Relaxed crystal structures

BaGa2Ge2O8 (C2/c), relaxed in r2SCAN:
{"group": "I2/c", "cell": {"a": 8.929, "b": 13.563, "c": 14.955, "beta": 114.79}, "sites": [["Ba", "8f", 0.275, 0.0003, 0.066], ["Ge", "8f", 0.0047, 0.1794, 0.1081], ["Ga", "8f", 0.0019, 0.1818, 0.616], ["Ga", "8f", 0.6995, 0.1224, 0.1738], ["Ge", "8f", 0.6914, 0.1151, 0.6731], ["O", "8f", 0.0015, 0.1292, -0.0013], ["O", "8f", 0.5984, 1.0014, 0.1457], ["O", "8f", 0.8244, 0.1262, 0.1041], ["O", "8f", 0.8072, 0.1283, 0.6047], ["O", "8f", 0.0072, 0.3065, 0.1195], ["O", "8f", 0.0107, 0.3143, 0.6296], ["O", "8f", 0.1903, 0.1282, 0.1928], ["O", "8f", 0.1938, 0.1214, 0.6998]]}

MgGa2Ge2O8 (P21/c), relaxed in r2SCAN:
{"group": "P2_1/n", "cell": {"a": 7.72, "b": 8.149, "c": 5.311, "beta": 97.88}, "sites": [["Mg", "2d", 0, 0, 0.5], ["Ga", "4e", 0.599, 0.1448, 0.1028], ["Ge", "4e", 0.1914, 0.202, 0.0518], ["O", "4e", 0.0266, 0.1564, 0.8009], ["O", "4e", 0.1195, 0.2048, 0.3459], ["O", "4e", 0.2556, 0.3837, 0.9036], ["O", "4e", 0.3658, 0.059, 0.0693]]}

MgGa2Ge2O8 (Cmce), relaxed in r2SCAN:
{"group": "Cmce", "cell": {"a": 6.001, "b": 11.184, "c": 8.073}, "sites": [["Mg", "4a", 0, 0, 0], ["Ga", "8e", 0.25, 0.1373, 0.25], ["Ge", "8f", 0, 0.3768, 0.1071], ["O", "8f", 0, 0.2476, 0.2346], ["O", "8f", 0, 0.0035, 0.2511], ["O", "16g", 0.2577, 0.1211, 0.0126]]}

MgAl2Ge2O8 (Cmce), relaxed in r2SCAN:
{"group": "Cmce", "cell": {"a": 5.85, "b": 10.943, "c": 8.03}, "sites": [["Mg", "4a", 0, 0, 0], ["Al", "8e", 0.25, 0.1344, 0.25], ["Ge", "8f", 0, 0.374, 0.1055], ["O", "8f", 0, 0.2432, 0.2352], ["O", "8f", 0, 0.0052, 0.2522], ["O", "16g", 0.2573, 0.1224, 0.0193]]}

MgGa2Ge2O8 (P-3), relaxed in r2SCAN:
{"group": "P-3", "cell": {"a": 5.158, "c": 7.167}, "sites": [["Mg", "1a", 0, 0, 0], ["Ge", "2d", "1/3", "2/3", 0.256], ["Ga", "2d", "1/3", "2/3", 0.7401], ["O", "2d", "1/3", "2/3", 0.4923], ["O", "6g", 0.3358, 0.9894, 0.1699]]}

MgGa2Ge2O8 (P-1), relaxed in r2SCAN:
{"group": "P-1", "cell": {"a": 5.243, "b": 5.194, "c": 6.495, "alpha": 71.37, "beta": 89.09, "gamma": 66.71}, "sites": [["Mg", "1a", 0, 0, 0], ["Ga", "2i", 0.2796, 0.2316, 0.3058], ["Ge", "2i", 0.3578, 0.377, 0.7813], ["O", "2i", 0.9139, 0.2744, 0.3353], ["O", "2i", 0.3229, 0.5959, 0.177], ["O", "2i", 0.2475, 0.1926, 0.0175], ["O", "2i", 0.4129, 0.1596, 0.6091]]}

CaGa2Ge2O8 (P-1), relaxed in r2SCAN:
{"group": "P-1", "cell": {"a": 5.422, "b": 5.411, "c": 6.463, "alpha": 73.22, "beta": 87.93, "gamma": 64.96}, "sites": [["Ca", "1a", 0, 0, 0], ["Ga", "2i", 0.2975, 0.2325, 0.3077], ["Ge", "2i", 0.342, 0.3945, 0.7705], ["O", "2i", 0.9362, 0.2764, 0.3359], ["O", "2i", 0.352, 0.5713, 0.2097], ["O", "2i", 0.2644, 0.2191, 0.0173], ["O", "2i", 0.4, 0.1525, 0.6166]]}

MgGa2Ge2O8 (P21), relaxed in r2SCAN:
{"group": "P2_1", "cell": {"a": 7.751, "b": 8.057, "c": 5.301, "beta": 97.88}, "sites": [["Ga", "2a", 0.7686, 0, 0.2476], ["Ga", "2a", 0.3501, 0.1441, 0.8551], ["Mg", "2a", 0.154, 0.8569, 0.6489], ["Ge", "2a", 0.9441, 0.1936, 0.8007], ["Ge", "2a", 0.5604, 0.8112, 0.694], ["O", "2a", 0.7843, 0.1388, 0.5434], ["O", "2a", 0.7216, 0.8554, 0.9535], ["O", "2a", 0.8527, 0.1929, 0.0804], ["O", "2a", 0.643, 0.8061, 0.4027], ["O", "2a", 0.0077, 0.3838, 0.673], ["O", "2a", 0.495, 0.6243, 0.8376], ["O", "2a", 0.1228, 0.0604, 0.8372], ["O", "2a", 0.3927, 0.9545, 0.6648]]}

MgGa2Si2O8 (Cmce), relaxed in r2SCAN:
{"group": "Cmce", "cell": {"a": 5.917, "b": 10.938, "c": 7.836}, "sites": [["Mg", "4a", 0, 0, 0], ["Ga", "8e", 0.25, 0.1399, 0.25], ["Si", "8f", 0, 0.3782, 0.1087], ["O", "8f", 0, 0.252, 0.2254], ["O", "8f", 0, 0.9978, 0.2548], ["O", "16g", 0.2715, 0.1208, 0.0066]]}

CaGa2Ge2O8 (P21/c), relaxed in r2SCAN:
{"group": "P2_1/a", "cell": {"a": 9.143, "b": 9.371, "c": 8.466, "beta": 89.28}, "sites": [["Ca", "4e", 0.1226, 0.0847, 0.2484], ["Ge", "4e", 0.0497, 0.7021, 0.0569], ["Ga", "4e", 0.0444, 0.6963, 0.4312], ["Ga", "4e", 0.2391, 0.4255, 0.0691], ["Ge", "4e", 0.2471, 0.421, 0.4391], ["O", "4e", 0.3398, 0.4313, 0.2562], ["O", "4e", 0.494, 0.8679, 0.2374], ["O", "4e", 0.0919, 0.2931, 0.0809], ["O", "4e", 0.1088, 0.2925, 0.426], ["O", "4e", 0.1136, 0.878, 0.0726], ["O", "4e", 0.1163, 0.8798, 0.4244], ["O", "4e", 0.1867, 0.5923, 0.9739], ["O", "4e", 0.1808, 0.5785, 0.5225]]}

MgGa2Ge2O8 (P21/c), relaxed in HSE06:
{"group": "P2_1/n", "cell": {"a": 7.773, "b": 8.181, "c": 5.304, "beta": 98.11}, "sites": [["Mg", "2d", 0, 0, 0.5], ["Ga", "4e", 0.5997, 0.1452, 0.1003], ["Ge", "4e", 0.1939, 0.2019, 0.05], ["O", "4e", 0.0303, 0.157, 0.7984], ["O", "4e", 0.1215, 0.2052, 0.343], ["O", "4e", 0.2571, 0.3821, 0.9013], ["O", "4e", 0.3675, 0.0604, 0.0675]]}

MgGa2Ge2O8 (Cmce), relaxed in HSE06:
{"group": "Cmce", "cell": {"a": 6.011, "b": 11.189, "c": 8.074}, "sites": [["Mg", "4a", 0, 0, 0], ["Ga", "8e", 0.25, 0.1374, 0.25], ["Ge", "8f", 0, 0.3771, 0.1069], ["O", "8f", 0, 0.2474, 0.2327], ["O", "8f", 0, 0.0031, 0.2513], ["O", "16g", 0.2591, 0.1205, 0.0133]]}

MgGa2Ge2O8 (P21/c), relaxed in r2SCAN:
{"group": "P2_1/c", "cell": {"a": 5.733, "b": 4.902, "c": 10.177, "beta": 86.69}, "sites": [["Mg", "2a", 0, 0, 0], ["Ga", "4e", 0.266, 0.9868, 0.2687], ["Ge", "4e", 0.2466, 0.4513, 0.0928], ["O", "4e", 0.2491, 0.803, 0.1004], ["O", "4e", 0.2287, 0.1795, 0.4335], ["O", "4e", 0.0094, 0.2572, 0.1694], ["O", "4e", 0.4613, 0.289, 0.1828]]}

MgIn2Si2O8 (P21/c), relaxed in r2SCAN:
{"group": "P2_1/c", "cell": {"a": 6.104, "b": 4.897, "c": 10.549, "beta": 89.26}, "sites": [["Mg", "2a", 0, 0, 0], ["In", "4e", 0.2581, 0.9832, 0.2752], ["Si", "4e", 0.2412, 0.4311, 0.0914], ["O", "4e", 0.2205, 0.758, 0.1007], ["O", "4e", 0.2356, 0.1939, 0.4492], ["O", "4e", 0.03, 0.2599, 0.1589], ["O", "4e", 0.44, 0.3073, 0.1765]]}
